Relaxed surfaces of AgGaP5Al (I-4)

Miller indices refer to the conventional cell with roughly a = 5.4 Å, c = 10.8 Å. A slab's termination, or an adsorbate's site, needn't be the most stable one. Unless it was free, the lattice is the bulk crystal's, which may come from another functional.

A (001) slab (6 Ag, 6 Al, 6 Ga and 30 P atoms), relaxed in r2SCAN with the first 16 atoms held:
48
Lattice="7.8225 0 0 0 7.8225 0 0 0 28.6795" pbc="T T F"
P 0 0 12.382
Ag 3.911 0 12.382
Ag 0 3.911 12.382
P 3.911 3.911 12.382
P 6.032 0.002 13.647
P 2.121 3.913 13.647
P 5.701 3.91 13.647
P 1.79 7.821 13.647
Al 1.956 1.956 14.972
Ga 5.867 1.956 14.972
Ga 1.956 5.867 14.972
Al 5.867 5.867 14.972
P 3.913 1.79 16.298
P 7.821 2.121 16.298
P 0.002 5.701 16.298
P 3.91 6.032 16.298
P 3.902 0.553 7.275
P 0.009 3.358 7.275
Ag 7.81 0.813 7.554
Ag 3.923 3.098 7.554
P 5.656 0.036 8.442
P 2.153 0.052 8.449
P 1.759 3.859 8.449
P 6.077 3.875 8.442
Al 1.956 5.867 9.726
Ga 5.867 5.867 9.727
Al 5.867 1.956 9.826
Ga 1.956 1.956 9.878
P 3.913 5.691 11.08
P 7.821 6.042 11.08
P 7.813 1.807 11.169
P 3.92 2.104 11.169
Ag 0 0 17.544
Ag 3.911 3.911 17.544
P 3.912 0 17.566
P 0 3.911 17.566
P 2.144 0.001 18.837
P 1.767 3.91 18.837
P 6.055 3.912 18.838
P 5.679 7.821 18.838
Ga 1.956 1.956 20.19
Al 5.867 1.956 20.187
Al 1.956 5.867 20.186
Ga 5.867 5.867 20.19
P 0.004 1.081 21.318
P 3.908 2.83 21.318
P 3.915 4.993 21.319
P 7.819 6.74 21.319

A (103) slab (8 Ag, 8 Al, 8 Ga and 40 P atoms), relaxed in r2SCAN with the first 22 atoms held:
64
Lattice="10.1655 0 0 3.0097 10.6453 0 0 0 26.1198" pbc="T T F"
P 3.82 0.477 11.317
P 5.325 5.8 11.317
Ag 6.787 3.829 11.595
Ag 8.292 9.152 11.595
P 9.064 4.745 11.874
P 10.569 10.068 11.874
Al 10.365 2.818 12.327
Al 11.87 8.14 12.327
P 2.445 3.499 12.657
P 3.95 8.822 12.657
P 3.777 1.806 13.06
P 5.282 7.129 13.06
P 5.801 2.548 13.462
P 7.305 7.871 13.462
Ga 7.355 0.794 13.792
Ga 8.86 6.117 13.792
P 9.471 1.754 14.247
P 10.976 7.077 14.247
Ag 2.273 5.106 14.525
Ag 3.777 10.428 14.525
P 3.044 0.699 14.804
P 4.549 6.022 14.804
P 4.608 0.119 7.6
P 5.512 4.945 7.834
P 5.533 10.583 7.872
P 9.742 4.65 8.268
P 11.238 10.046 8.256
Ga 7.514 3.96 8.575
Ga 9.086 9.28 8.645
Ag 1.286 2.833 8.742
P 3.8 3.769 8.813
P 4.928 8.817 8.921
Ag 2.548 8.235 8.962
Al 6.078 6.759 9.314
Al 4.663 1.681 9.425
P 8.333 7.424 9.744
P 6.927 2.137 9.833
P 8.321 0.501 10.091
P 9.798 5.797 10.083
P 10.356 1.323 10.443
P 11.827 6.57 10.492
Ga 3.241 4.804 10.841
Ga 4.691 10.179 10.891
Al 5.801 4.09 15.268
Al 7.394 9.407 15.257
P 8.04 4.805 15.631
P 9.634 10.11 15.666
P 9.308 3.057 16.011
P 10.976 8.355 16.061
P 1.189 3.738 16.296
P 2.896 8.978 16.353
Ga 2.922 2.21 16.639
Ga 4.461 7.224 16.818
Ag 8.315 6.647 17.217
P 6.533 8.356 17.23
P 4.769 3.472 17.287
Al 0.118 0.355 17.407
Ag 6.268 1.272 17.382
Al 1.784 5.593 17.514
P 8.689 2.021 17.778
P 10.538 7.407 17.935
P 6.869 10.232 18.228
P 3.99 5.372 18.296
P 2.164 0.837 18.465
